Relaxed structures: amorphous Al0.7Si0.3O1N0.43 on 4H-SiC

The learned potential PET-MAD made the insulator by melting and quenching. DFT then relaxed each cell, the stacks only partly.

A periodic stack with two interfaces, and hydrogen caps where the channel is cut (Al35C120H24N25O57Si135), relaxed in r2SCAN:
396
Lattice="9.2284 5.328 0 -9.2284 5.328 0 0 0 45.7924" pbc="T T T"
Si -6.138 5.306 0.002
Si -0.011 5.321 0.009
Si 0.039 10.62 0.008
Si 4.593 2.7 0.057
Si 3.05 5.316 0.086
Si 1.551 7.973 0.12
C -3.073 7.103 0.52
C 0.048 1.747 0.6
C -3.049 1.79 0.557
C -4.59 4.437 0.613
C -1.537 4.397 0.573
C 7.687 4.462 0.604
C -6.13 7.096 0.631
C -0.03 7.108 0.636
C -7.676 4.433 0.679
C 1.519 4.436 0.667
C 4.62 4.454 0.68
C 3.091 7.09 0.664
Si -3.068 1.781 2.479
Si 0.01 1.771 2.499
Si -7.688 4.444 2.535
Si -4.606 4.437 2.501
Si -1.542 4.422 2.482
Si 1.532 4.436 2.528
Si 4.617 4.445 2.538
Si 7.69 4.446 2.507
Si -6.149 7.101 2.516
Si -3.074 7.101 2.488
Si -0.011 7.105 2.52
Si 3.082 7.099 2.534
C -1.538 0.888 3.142
C 1.538 0.888 3.142
C -6.152 3.552 3.142
C -3.076 3.552 3.142
C 0 3.552 3.142
C 3.076 3.552 3.142
C 6.152 3.552 3.142
C -4.614 6.216 3.142
C -1.538 6.216 3.142
C 1.538 6.216 3.142
C 4.614 6.216 3.142
C 0 8.88 3.142
Si -1.538 0.888 5.036
Si 1.538 0.888 5.036
Si -6.152 3.552 5.036
Si -3.076 3.552 5.036
Si 0 3.552 5.036
Si 3.076 3.552 5.036
Si 6.152 3.552 5.036
Si -4.614 6.216 5.036
Si -1.538 6.216 5.036
Si 1.538 6.216 5.036
Si 4.614 6.216 5.036
Si 0 8.88 5.036
C -3.076 1.776 5.666
C 0 1.776 5.666
C 3.076 1.776 5.666
C -7.69 4.44 5.666
C -4.614 4.44 5.666
C -1.538 4.44 5.666
C 1.538 4.44 5.666
C 4.614 4.44 5.666
C 7.69 4.44 5.666
C -3.076 7.104 5.666
C 0 7.104 5.666
C 3.076 7.104 5.666
Si -3.076 1.776 7.554
Si 0 1.776 7.554
Si 3.076 1.776 7.554
Si -7.69 4.44 7.554
Si -4.614 4.44 7.554
Si -1.538 4.44 7.554
Si 1.538 4.44 7.554
Si 4.614 4.44 7.554
Si 7.69 4.44 7.554
Si -3.076 7.104 7.554
Si 0 7.104 7.554
Si 3.076 7.104 7.554
C 0 0 8.178
C -4.614 2.664 8.178
C -1.538 2.664 8.178
C 1.538 2.664 8.178
C 4.614 2.664 8.178
C -6.152 5.328 8.178
C -3.076 5.328 8.178
C 0 5.328 8.178
C 3.076 5.328 8.178
C 6.152 5.328 8.178
C -1.538 7.992 8.178
C 1.538 7.992 8.178
Si 0 0 10.071
Si -4.614 2.664 10.071
Si -1.538 2.664 10.071
Si 1.538 2.664 10.071
Si 4.614 2.664 10.071
Si -6.152 5.328 10.071
Si -3.076 5.328 10.071
Si 0 5.328 10.071
Si 3.076 5.328 10.071
Si 6.152 5.328 10.071
Si -1.538 7.992 10.071
Si 1.538 7.992 10.071
C -3.076 1.776 10.702
C 0 1.776 10.702
C 3.076 1.776 10.702
C -7.69 4.44 10.702
C -4.614 4.44 10.702
C -1.538 4.44 10.702
C 1.538 4.44 10.702
C 4.614 4.44 10.702
C 7.69 4.44 10.702
C -3.076 7.104 10.702
C 0 7.104 10.702
C 3.076 7.104 10.702
H -3.076 1.776 11.772
H 0 1.776 11.772
H 3.076 1.776 11.772
H -7.69 4.44 11.772
H -4.614 4.44 11.772
H -1.538 4.44 11.772
H 1.538 4.44 11.772
H 4.614 4.44 11.772
H 7.69 4.44 11.772
H -3.076 7.104 11.772
H 0 7.104 11.772
H 3.076 7.104 11.772
H -3.076 1.776 15.632
H 0 1.776 15.632
H 3.076 1.776 15.632
H -7.69 4.44 15.632
H -4.614 4.44 15.632
H -1.538 4.44 15.632
H 1.538 4.44 15.632
H 4.614 4.44 15.632
H 7.69 4.44 15.632
H -3.076 7.104 15.632
H 0 7.104 15.632
H 3.076 7.104 15.632
C -3.076 1.776 16.702
C 0 1.776 16.702
C 3.076 1.776 16.702
C -7.69 4.44 16.702
C -4.614 4.44 16.702
C -1.538 4.44 16.702
C 1.538 4.44 16.702
C 4.614 4.44 16.702
C 7.69 4.44 16.702
C -3.076 7.104 16.702
C 0 7.104 16.702
C 3.076 7.104 16.702
Si 0 0 17.333
Si -4.614 2.664 17.333
Si -1.538 2.664 17.333
Si 1.538 2.664 17.333
Si 4.614 2.664 17.333
Si -6.152 5.328 17.333
Si -3.076 5.328 17.333
Si 0 5.328 17.333
Si 3.076 5.328 17.333
Si 6.152 5.328 17.333
Si -1.538 7.992 17.333
Si 1.538 7.992 17.333
C 0 0 19.227
C -4.614 2.664 19.227
C -1.538 2.664 19.227
C 1.538 2.664 19.227
C 4.614 2.664 19.227
C -6.152 5.328 19.227
C -3.076 5.328 19.227
C 0 5.328 19.227
C 3.076 5.328 19.227
C 6.152 5.328 19.227
C -1.538 7.992 19.227
C 1.538 7.992 19.227
Si -3.076 1.776 19.85
Si 0 1.776 19.85
Si 3.076 1.776 19.85
Si -7.69 4.44 19.85
Si -4.614 4.44 19.85
Si -1.538 4.44 19.85
Si 1.538 4.44 19.85
Si 4.614 4.44 19.85
Si 7.69 4.44 19.85
Si -3.076 7.104 19.85
Si 0 7.104 19.85
Si 3.076 7.104 19.85
C -3.076 1.776 21.738
C 0 1.776 21.738
C 3.076 1.776 21.738
C -7.69 4.44 21.738
C -4.614 4.44 21.738
C -1.538 4.44 21.738
C 1.538 4.44 21.738
C 4.614 4.44 21.738
C 7.69 4.44 21.738
C -3.076 7.104 21.738
C 0 7.104 21.738
C 3.076 7.104 21.738
Si -1.538 0.888 22.369
Si 1.538 0.888 22.369
Si -6.152 3.552 22.369
Si -3.076 3.552 22.369
Si 0 3.552 22.369
Si 3.076 3.552 22.369
Si 6.152 3.552 22.369
Si -4.614 6.216 22.369
Si -1.538 6.216 22.369
Si 1.538 6.216 22.369
Si 4.614 6.216 22.369
Si 0 8.88 22.369
C -1.538 0.888 24.262
C 1.538 0.888 24.262
C -6.152 3.552 24.262
C -3.076 3.552 24.262
C 0 3.552 24.262
C 3.076 3.552 24.262
C 6.152 3.552 24.262
C -4.614 6.216 24.262
C -1.538 6.216 24.262
C 1.538 6.216 24.262
C 4.614 6.216 24.262
C 0 8.88 24.262
Si -3.063 1.78 24.891
Si 0 1.776 24.939
Si 3.065 1.781 24.906
Si -4.629 4.437 24.891
Si -1.543 4.448 24.895
Si 1.542 4.438 24.906
Si 4.614 4.439 24.87
Si 7.686 4.438 24.879
Si -3.076 7.098 24.866
Si -0.003 7.104 24.876
Si 3.076 7.1 24.891
Si 1.524 9.772 24.885
C 4.612 4.447 26.748
C 7.653 4.427 26.747
C -3.098 7.087 26.729
C -0.002 7.121 26.743
C -3.055 1.793 26.781
C 3.049 1.801 26.827
C -4.682 4.438 26.791
C -1.564 4.481 26.767
C 1.545 4.455 26.811
C 3.074 7.105 26.809
C 1.481 9.783 26.764
C -0.01 1.781 26.881
Si 6.152 5.333 27.337
Si -4.591 7.99 27.331
Si 1.525 8.018 27.339
Si -4.601 2.659 27.373
Si -6.248 5.343 27.405
Si -3.139 5.335 27.364
Si 3.1 5.33 27.416
Si -0.004 5.369 27.401
Si -1.575 7.963 27.391
Si -1.536 2.735 27.492
Si 1.514 2.711 27.519
Si 9.145 5.298 27.476
O -3.42 5.284 29.009
O 6.159 5.293 29.037
O -6.574 5.397 29.038
O 4.81 7.855 29.015
O -4.512 7.992 28.982
O 1.439 8.052 28.998
O 3.423 5.275 29.088
N 0.097 5.431 29.116
N -1.579 7.919 29.081
O -0.291 10.427 29.101
N -1.486 3.054 29.181
N 1.49 2.91 29.336
Al -0.034 7.168 29.683
Si -0.096 3.873 29.849
Al -1.764 9.577 29.826
Al 3.561 3.627 30.033
Al 4.871 6.24 29.986
Al -3.104 3.542 30.083
Al 2.083 1.323 30.207
Al -4.056 6.395 30.295
Al 1.738 9.291 30.358
O -5.966 3.615 31.042
N -5.593 7.316 31.04
O -3.333 1.928 31.065
O 0.279 8.258 31.112
O 4.456 4.798 31.236
O -7.937 5.494 31.255
N -0.382 4.133 31.484
N -3.346 4.989 31.532
N -2.325 9.148 31.611
Al -4.989 4.228 32.328
Al -1.577 5.288 32.372
Si -0.848 8.499 32.352
Si 5.463 4.225 32.465
O -1.219 6.963 32.749
Al -3.235 1.889 32.804
Al 3.275 1.93 32.833
Al -0.114 3.063 32.9
Al -7.885 5.467 33.115
O -1.448 1.898 33.247
O -6.01 5.474 33.163
N 1.424 2.124 33.278
N -4.632 2.81 33.39
O 4.484 3.198 33.445
N -0.184 9.706 33.363
N 5.939 5.462 33.595
O -0.776 4.463 33.975
Al 7.869 5.581 33.975
O 2.35 6.993 34.825
Si 3.764 7.852 34.825
Al 1.466 2.242 35.14
O 2.302 4.069 35.242
O -7.804 5.658 35.226
Si 5.716 5.714 35.304
Al 3.902 3.351 35.428
O -5.855 7.013 35.416
Si -0.917 4.206 35.618
Al 1.713 5.672 35.708
O 7.341 5.781 35.733
N -5.454 3.972 35.75
Si -6.282 5.399 35.839
O 0.002 2.893 35.877
O 5.38 4.206 35.852
N 4.827 6.96 35.867
N -2.473 4.354 36.159
N -0.13 5.804 36.526
Al -3.89 3.246 36.751
Al -2.113 5.88 37.039
O -2.996 7.311 37.086
O 3.756 3.478 37.442
Al 5.613 3.495 37.527
O -6.492 5.511 37.485
Al 7.593 6.052 37.55
O 2.143 5.689 37.622
O -2.619 2.157 37.801
O 1.049 8.158 37.829
Si 0.694 6.579 37.892
O -0.038 0.381 38.008
Al 1.243 9.927 38.112
O 6.772 4.563 38.383
O -4.264 3.977 38.529
Si 2.893 4.386 38.513
O -1.988 5.173 38.736
Al -2.546 3.427 39.017
Al -5.407 5.314 38.968
O 4.107 5.025 39.373
N 1.711 3.763 39.542
O 0.038 6.471 39.462
O -7.05 4.882 39.676
O -4.815 6.757 39.679
O -2.243 7.531 39.852
O -1.314 2.827 40.019
Si -1.54 6.072 40.014
Al -1.819 9.286 39.987
O -0.076 9.322 40.324
Al 0.318 2.757 40.465
Al -3.909 7.712 40.758
O 2.178 6.271 40.908
Si 2.003 4.649 40.997
Si -8.076 5.032 40.989
Al 4.648 5.14 41.03
Al 1.101 7.649 40.994
N 6.104 4.062 41.291
N 0.67 1.231 41.501
N -1.915 5.349 41.495
O 0.575 4.24 41.724
O 5.022 6.671 41.743
N 3.338 4.009 41.872
O -4.574 4.609 41.982
N 1.739 9.136 42.036
O -0.083 7.227 42.199
O -3.634 7.111 42.378
Si -3.333 5.488 42.486
Al -0.414 5.493 42.575
Al -5.83 3.915 43.055
Al 6.123 3.543 43.157
Al 0.332 1.602 43.316
Si 5.248 6.662 43.31
Al 0.293 8.681 43.332
Si 3.013 3.642 43.503
O -1.169 2.372 44.048
N 1.719 2.667 44.046
N 5.986 5.324 44.006
N 4.509 7.949 44.041
O -2.972 5.249 44.064
O -1.542 8.308 44.07
O 0.129 10.533 44.1
O 4.492 3 44.166
O 2.999 5.126 44.242
O -6.118 5.207 44.194
O -0.062 5.337 44.209
O 1.529 7.989 44.312
Si -1.455 2.61 45.661
Si -3.056 5.288 45.715
Si 1.577 2.67 45.779
Si 6.131 5.344 45.757
Si -1.534 8.034 45.77
Si 4.605 7.995 45.773

A periodic stack with two interfaces, and hydrogen caps where the channel is cut (Al35C120H24N25O57Si135), relaxed in r2SCAN:
396
Lattice="9.2284 5.328 0 -9.2284 5.328 0 0 0 44.5235" pbc="T T T"
Si -6.17 5.273 0.037
Si -1.53 7.964 0.017
Si 0.001 10.598 0.095
Si 1.555 7.959 0.153
C 0.013 1.758 0.546
C -4.588 4.426 0.571
C 1.579 4.423 0.619
C 4.623 4.405 0.57
C -1.482 4.469 0.569
C -6.148 7.062 0.607
C -3.086 7.096 0.595
C 6.197 7.068 0.591
C -1.538 9.744 0.648
C 0.004 7.103 0.661
C 3.099 7.089 0.665
C 1.541 9.741 0.708
Si -0.001 1.776 2.492
Si -4.606 4.439 2.494
Si -1.524 4.449 2.479
Si 1.545 4.438 2.501
Si 4.614 4.431 2.487
Si 7.686 4.437 2.529
Si -6.147 7.099 2.506
Si -3.082 7.102 2.498
Si -0.004 7.099 2.531
Si 3.082 7.097 2.533
Si 6.163 7.094 2.49
Si 1.538 9.763 2.565
C -1.538 0.888 3.142
C 1.538 0.888 3.142
C -6.152 3.552 3.142
C -3.076 3.552 3.142
C 0 3.552 3.142
C 3.076 3.552 3.142
C 6.152 3.552 3.142
C -4.614 6.216 3.142
C -1.538 6.216 3.142
C 1.538 6.216 3.142
C 4.614 6.216 3.142
C 0 8.88 3.142
Si -1.538 0.888 5.036
Si 1.538 0.888 5.036
Si -6.152 3.552 5.036
Si -3.076 3.552 5.036
Si 0 3.552 5.036
Si 3.076 3.552 5.036
Si 6.152 3.552 5.036
Si -4.614 6.216 5.036
Si -1.538 6.216 5.036
Si 1.538 6.216 5.036
Si 4.614 6.216 5.036
Si 0 8.88 5.036
C -3.076 1.776 5.666
C 0 1.776 5.666
C 3.076 1.776 5.666
C -7.69 4.44 5.666
C -4.614 4.44 5.666
C -1.538 4.44 5.666
C 1.538 4.44 5.666
C 4.614 4.44 5.666
C 7.69 4.44 5.666
C -3.076 7.104 5.666
C 0 7.104 5.666
C 3.076 7.104 5.666
Si -3.076 1.776 7.554
Si 0 1.776 7.554
Si 3.076 1.776 7.554
Si -7.69 4.44 7.554
Si -4.614 4.44 7.554
Si -1.538 4.44 7.554
Si 1.538 4.44 7.554
Si 4.614 4.44 7.554
Si 7.69 4.44 7.554
Si -3.076 7.104 7.554
Si 0 7.104 7.554
Si 3.076 7.104 7.554
C 0 0 8.178
C -4.614 2.664 8.178
C -1.538 2.664 8.178
C 1.538 2.664 8.178
C 4.614 2.664 8.178
C -6.152 5.328 8.178
C -3.076 5.328 8.178
C 0 5.328 8.178
C 3.076 5.328 8.178
C 6.152 5.328 8.178
C -1.538 7.992 8.178
C 1.538 7.992 8.178
Si 0 0 10.071
Si -4.614 2.664 10.071
Si -1.538 2.664 10.071
Si 1.538 2.664 10.071
Si 4.614 2.664 10.071
Si -6.152 5.328 10.071
Si -3.076 5.328 10.071
Si 0 5.328 10.071
Si 3.076 5.328 10.071
Si 6.152 5.328 10.071
Si -1.538 7.992 10.071
Si 1.538 7.992 10.071
C -3.076 1.776 10.702
C 0 1.776 10.702
C 3.076 1.776 10.702
C -7.69 4.44 10.702
C -4.614 4.44 10.702
C -1.538 4.44 10.702
C 1.538 4.44 10.702
C 4.614 4.44 10.702
C 7.69 4.44 10.702
C -3.076 7.104 10.702
C 0 7.104 10.702
C 3.076 7.104 10.702
H -3.076 1.776 11.772
H 0 1.776 11.772
H 3.076 1.776 11.772
H -7.69 4.44 11.772
H -4.614 4.44 11.772
H -1.538 4.44 11.772
H 1.538 4.44 11.772
H 4.614 4.44 11.772
H 7.69 4.44 11.772
H -3.076 7.104 11.772
H 0 7.104 11.772
H 3.076 7.104 11.772
H -3.076 1.776 15.632
H 0 1.776 15.632
H 3.076 1.776 15.632
H -7.69 4.44 15.632
H -4.614 4.44 15.632
H -1.538 4.44 15.632
H 1.538 4.44 15.632
H 4.614 4.44 15.632
H 7.69 4.44 15.632
H -3.076 7.104 15.632
H 0 7.104 15.632
H 3.076 7.104 15.632
C -3.076 1.776 16.702
C 0 1.776 16.702
C 3.076 1.776 16.702
C -7.69 4.44 16.702
C -4.614 4.44 16.702
C -1.538 4.44 16.702
C 1.538 4.44 16.702
C 4.614 4.44 16.702
C 7.69 4.44 16.702
C -3.076 7.104 16.702
C 0 7.104 16.702
C 3.076 7.104 16.702
Si 0 0 17.333
Si -4.614 2.664 17.333
Si -1.538 2.664 17.333
Si 1.538 2.664 17.333
Si 4.614 2.664 17.333
Si -6.152 5.328 17.333
Si -3.076 5.328 17.333
Si 0 5.328 17.333
Si 3.076 5.328 17.333
Si 6.152 5.328 17.333
Si -1.538 7.992 17.333
Si 1.538 7.992 17.333
C 0 0 19.227
C -4.614 2.664 19.227
C -1.538 2.664 19.227
C 1.538 2.664 19.227
C 4.614 2.664 19.227
C -6.152 5.328 19.227
C -3.076 5.328 19.227
C 0 5.328 19.227
C 3.076 5.328 19.227
C 6.152 5.328 19.227
C -1.538 7.992 19.227
C 1.538 7.992 19.227
Si -3.076 1.776 19.85
Si 0 1.776 19.85
Si 3.076 1.776 19.85
Si -7.69 4.44 19.85
Si -4.614 4.44 19.85
Si -1.538 4.44 19.85
Si 1.538 4.44 19.85
Si 4.614 4.44 19.85
Si 7.69 4.44 19.85
Si -3.076 7.104 19.85
Si 0 7.104 19.85
Si 3.076 7.104 19.85
C -3.076 1.776 21.738
C 0 1.776 21.738
C 3.076 1.776 21.738
C -7.69 4.44 21.738
C -4.614 4.44 21.738
C -1.538 4.44 21.738
C 1.538 4.44 21.738
C 4.614 4.44 21.738
C 7.69 4.44 21.738
C -3.076 7.104 21.738
C 0 7.104 21.738
C 3.076 7.104 21.738
Si -1.538 0.888 22.369
Si 1.538 0.888 22.369
Si -6.152 3.552 22.369
Si -3.076 3.552 22.369
Si 0 3.552 22.369
Si 3.076 3.552 22.369
Si 6.152 3.552 22.369
Si -4.614 6.216 22.369
Si -1.538 6.216 22.369
Si 1.538 6.216 22.369
Si 4.614 6.216 22.369
Si 0 8.88 22.369
C -1.538 0.888 24.262
C 1.538 0.888 24.262
C -6.152 3.552 24.262
C -3.076 3.552 24.262
C 0 3.552 24.262
C 3.076 3.552 24.262
C 6.152 3.552 24.262
C -4.614 6.216 24.262
C -1.538 6.216 24.262
C 1.538 6.216 24.262
C 4.614 6.216 24.262
C 0 8.88 24.262
Si -3.073 1.782 24.863
Si -0.002 1.78 24.908
Si 3.068 1.778 24.911
Si -7.689 4.444 24.89
Si -4.624 4.441 24.892
Si -1.532 4.436 24.887
Si 1.536 4.437 24.89
Si 4.613 4.441 24.903
Si -3.083 7.105 24.882
Si -0.01 7.106 24.904
Si 3.07 7.107 24.9
Si -1.535 9.763 24.912
C -3.082 1.797 26.712
C -0.019 1.79 26.832
C 3.04 1.795 26.841
C -4.646 4.447 26.781
C -1.527 4.443 26.763
C 1.535 4.439 26.764
C 7.683 4.437 26.839
C -7.7 4.467 26.764
C 4.609 4.453 26.82
C -3.127 7.106 26.754
C -0.041 7.119 26.801
C 3.049 7.123 26.8
Si -0.004 0.017 27.423
Si -4.621 2.667 27.364
Si -1.571 2.674 27.424
Si 4.588 2.665 27.391
Si -3.095 5.317 27.353
Si 0.021 5.337 27.401
Si 3.05 5.348 27.425
Si 6.152 5.373 27.364
Si 1.498 8.025 27.407
Si 1.5 2.699 27.463
Si -6.166 5.335 27.461
Si -1.63 7.967 27.475
O -3.008 5.228 28.95
O 2.939 5.306 29.029
O 6.207 5.62 28.986
O 4.795 7.86 28.986
O -9.024 5.392 29.099
O -4.632 7.874 29.09
N 1.269 8.209 29.118
N -1.696 2.704 29.204
O 1.427 2.838 29.162
N -6.335 5.324 29.204
N 0.058 5.34 29.154
N -1.78 7.771 29.202
Si -7.749 4.477 29.633
Al -1.586 4.526 29.669
Al -0.13 7.123 29.727
Si 6.101 7.109 29.659
Al 1.777 4.502 30.051
Si -3.227 7.858 30.143
Al -5.712 6.651 30.359
Al 0.351 2.188 30.704
O 6.091 3.856 31.036
N -4.013 6.676 31.141
N 5.493 6.78 31.287
O -4.364 4.075 31.442
O 3.266 4.265 31.4
N -1.785 4.973 31.437
O 1.316 9.639 31.387
O -0.934 1.307 31.464
N 2.005 1.601 31.533
O 0.199 7.138 31.476
N 0.743 3.931 31.56
Al 4.894 4.909 31.649
O 2.87 7.544 31.694
Si -3.376 5.32 31.871
Si 1.37 8.042 32.019
Si 4.429 7.961 31.97
Si -0.428 4.776 32.38
Si -7.601 5.672 32.601
Al 6.976 6.525 32.57
Al 2.264 3.533 32.77
O -2.188 2.694 33.498
N -6.236 5.268 33.48
N 5.545 5.286 33.457
O 1.231 8.316 33.639
N 0.252 0.208 33.696
N -3.321 5.306 33.672
O 4.323 2.62 33.791
N 4.402 8.031 33.755
O 2.561 5.004 33.939
N -0.311 5.31 33.932
O -1.884 8.226 34.133
O 1.043 2.839 34.168
Si -3.282 3.585 34.245
Al -4.923 6.261 34.2
Al -6.368 3.691 34.273
Al 5.636 3.655 34.302
Al 4.024 6.077 34.299
Al -1.731 6.342 34.36
Al -0.301 9.228 34.474
Si 0.454 1.456 34.879
Al 0.998 4.623 35.228
O -1.008 1.283 35.751
O -2.917 3.729 35.832
O 1.602 1.091 36.005
O -4.499 6.216 35.961
O 2.638 9.022 35.968
N 3.825 6.344 36.093
O -1.665 6.423 36.117
O 4.864 3.837 36.208
O 1.029 6.378 36.266
N -0.192 9.212 36.324
O 2.319 3.882 36.391
O -0.072 3.489 36.562
Al -1.669 2.756 36.728
Al 2.468 7.382 36.707
Si 3.6 4.845 36.766
Al -0.296 7.372 36.933
Al -7.739 4.689 37.021
Al -3.036 5.693 36.952
Al -4.787 7.614 37.008
Al 8.241 5.439 37.298
Al 1.347 2.508 37.47
O -2.037 1.602 38.029
O -3.379 7.254 37.966
O 3.119 2.087 38.138
O 1.738 8.207 38.101
N 0.647 0.64 38.233
O -2.794 4.616 38.274
O 7.16 4.482 38.405
O 3.41 5.054 38.39
O -0.783 6.991 38.64
O 1.025 3.837 38.888
N -5.501 4.548 39.024
Al -2.26 8.136 39.032
Si -3.861 4.523 39.538
Al -0.193 5.482 39.528
Al 6.797 5.955 39.483
Al -5.694 6.3 39.502
Si 2.377 4.521 39.555
Al 2.48 8.669 39.647
Al 0.59 0.407 40.042
O 1.43 5.723 40.281
O -4.037 6.103 40.348
O 5.354 5.869 40.528
N -3.35 3.325 40.572
O 2.268 1.381 40.726
N 3.326 3.771 40.714
O -1.325 5.208 40.736
O 8.13 5.707 40.679
N -2.721 8.564 40.748
N 1.181 9.464 40.689
O 3.058 7.46 40.832
Al 4.771 7.426 41.264
Al 5.013 4.284 41.414
Al -2.164 4.075 41.735
Si 2.906 2.542 41.799
Al -3.148 7.004 41.767
Al -1.545 9.601 41.871
Al 1.895 6.373 41.953
Si 1.503 9.566 42.288
N -4.742 7.835 42.649
O -1.511 2.887 42.839
O 6.244 5.001 42.83
O -2.933 5.439 42.813
O 1.702 2.682 42.876
O -6.488 5.102 42.928
O 3.182 5.495 42.861
O 0.498 5.645 42.885
O 4.713 7.845 42.936
O -1.613 7.995 42.898
O 0.054 10.21 42.945
O 1.597 8.038 42.971
Si -1.52 2.696 44.442
Si 0.115 5.373 44.435
Si -4.639 7.944 44.425
Si 1.57 2.661 44.516
Si -3.034 5.333 44.488
Si 3.111 5.333 44.495
Si 6.167 5.274 44.484
Si 4.652 7.945 44.514
